Relaxed surfaces of PtPdAu (P4/nmm)

Miller indices refer to the conventional cell with roughly a = 2.8 Å, c = 12.1 Å. A slab's termination, or an adsorbate's site, needn't be the most stable one. Unless it was free, the lattice is the bulk crystal's, which may come from another functional.

A (001) slab (2 Au, 2 Pd and 2 Pt atoms, net moment 1.5 μB), relaxed in r2SCAN:
6
Lattice="2.814 0 0 0 2.814 0 0 0 24.1464" pbc="T T F"
Au 0.703 0.703 7.157
Pd 2.11 2.11 9.182
Pt 0.703 0.703 11.113
Pt 2.11 2.11 13.034
Pd 0.703 0.703 14.964
Au 2.11 2.11 16.989

A (001) slab with O added as an adsorbate (10 Au, 1 O, 10 Pd and 10 Pt atoms, net moment 6.2 μB), relaxed in r2SCAN with the first 15 atoms held:
31
Lattice="2.814 5.6279 0 -5.6279 2.814 0 0 0 24.1464" pbc="T T F"
Au -4.924 3.517 5.907
Au -2.11 3.517 5.907
Au 0.703 3.517 5.907
Au -2.11 6.331 5.907
Au 0.703 6.331 5.907
Pd -3.517 2.11 7.932
Pd -0.703 2.11 7.932
Pd -3.517 4.924 7.932
Pd -0.703 4.924 7.932
Pd 2.11 4.924 7.932
Pt -4.924 3.517 9.863
Pt -2.11 3.517 9.863
Pt 0.703 3.517 9.863
Pt -2.11 6.331 9.863
Pt 0.703 6.331 9.863
Pt -3.515 2.114 11.787
Pt -0.706 2.107 11.787
Pt -3.524 4.924 11.785
Pt -0.703 4.924 11.783
Pt 2.117 4.925 11.785
Pd -4.924 3.517 13.733
Pd -2.131 3.528 13.708
Pd 0.717 3.512 13.707
Pd -2.124 6.337 13.707
Pd 0.724 6.32 13.708
Au -3.501 2.073 15.706
Au -0.72 2.148 15.706
Au -0.703 4.924 15.697
Au -3.523 4.804 15.829
Au 2.116 5.045 15.829
O -3.517 6.331 17.132

A (001) slab with O added as an adsorbate (10 Au, 1 O, 10 Pd and 10 Pt atoms, net moment 6.5 μB), relaxed in r2SCAN with the first 15 atoms held:
31
Lattice="2.814 5.6279 0 -5.6279 2.814 0 0 0 24.1464" pbc="T T F"
Au -4.924 3.517 5.907
Au -2.11 3.517 5.907
Au 0.703 3.517 5.907
Au -2.11 6.331 5.907
Au 0.703 6.331 5.907
Pd -3.517 2.11 7.932
Pd -0.703 2.11 7.932
Pd -3.517 4.924 7.932
Pd -0.703 4.924 7.932
Pd 2.11 4.924 7.932
Pt -4.924 3.517 9.863
Pt -2.11 3.517 9.863
Pt 0.703 3.517 9.863
Pt -2.11 6.331 9.863
Pt 0.703 6.331 9.863
Pt -3.534 2.112 11.785
Pt -0.706 2.095 11.785
Pt -3.519 4.94 11.783
Pt -0.69 4.926 11.783
Pt 2.114 4.926 11.79
Pd -2.113 3.516 13.647
Pd -4.939 3.532 13.735
Pd 0.712 3.509 13.719
Pd -2.095 6.347 13.73
Pd 0.693 6.32 13.731
Au -0.676 4.936 15.744
Au 2.11 4.911 15.738
Au -3.522 4.955 15.739
Au -3.556 2.093 15.762
Au -0.67 2.066 15.756
O -2.07 3.41 16.791

A (001) slab with O2H added as an adsorbate (10 Au, 1 H, 2 O, 10 Pd and 10 Pt atoms, net moment 6.2 μB), relaxed in r2SCAN with the first 15 atoms held:
33
Lattice="2.814 5.6279 0 -5.6279 2.814 0 0 0 24.1464" pbc="T T F"
Au -4.924 3.517 5.907
Au -2.11 3.517 5.907
Au 0.703 3.517 5.907
Au -2.11 6.331 5.907
Au 0.703 6.331 5.907
Pd -3.517 2.11 7.932
Pd -0.703 2.11 7.932
Pd -3.517 4.924 7.932
Pd -0.703 4.924 7.932
Pd 2.11 4.924 7.932
Pt -4.924 3.517 9.863
Pt -2.11 3.517 9.863
Pt 0.703 3.517 9.863
Pt -2.11 6.331 9.863
Pt 0.703 6.331 9.863
Pt -3.52 2.11 11.781
Pt -0.71 2.106 11.786
Pt -3.521 4.932 11.785
Pt -0.695 4.918 11.786
Pt 2.115 4.928 11.788
Pd -4.917 3.535 13.705
Pd -2.109 3.538 13.706
Pd 0.706 3.515 13.73
Pd -2.111 6.309 13.713
Pd 0.693 6.315 13.71
Au -3.521 2.117 15.7
Au -0.761 2.097 15.716
Au 2.166 4.944 15.718
Au -3.64 4.945 15.793
Au -0.578 4.919 15.792
O -2.111 4.752 17.387
H -2.064 6.593 17.873
O -2.108 5.768 18.389

A (001) slab with O2H added as an adsorbate (10 Au, 1 H, 2 O, 10 Pd and 10 Pt atoms, net moment 6.2 μB), relaxed in r2SCAN with the first 15 atoms held:
33
Lattice="2.814 5.6279 0 -5.6279 2.814 0 0 0 24.1464" pbc="T T F"
Au -4.924 3.517 5.907
Au -2.11 3.517 5.907
Au 0.703 3.517 5.907
Au -2.11 6.331 5.907
Au 0.703 6.331 5.907
Pd -3.517 2.11 7.932
Pd -0.703 2.11 7.932
Pd -3.517 4.924 7.932
Pd -0.703 4.924 7.932
Pd 2.11 4.924 7.932
Pt -4.924 3.517 9.863
Pt -2.11 3.517 9.863
Pt 0.703 3.517 9.863
Pt -2.11 6.331 9.863
Pt 0.703 6.331 9.863
Pt -3.516 2.111 11.783
Pt -0.697 2.122 11.786
Pt -3.514 4.921 11.788
Pt -0.705 4.93 11.787
Pt 2.107 4.925 11.784
Pd -4.947 3.516 13.708
Pd -2.102 3.512 13.704
Pd 0.723 3.537 13.73
Pd -2.126 6.349 13.708
Pd 0.72 6.326 13.713
Au -3.512 2.101 15.709
Au -0.699 2.167 15.748
Au -3.516 4.874 15.717
Au -0.733 4.955 15.724
Au 2.078 4.851 15.817
O 2.411 5.34 17.845
O -0.621 1.107 18.068
H -1.543 1.122 18.373
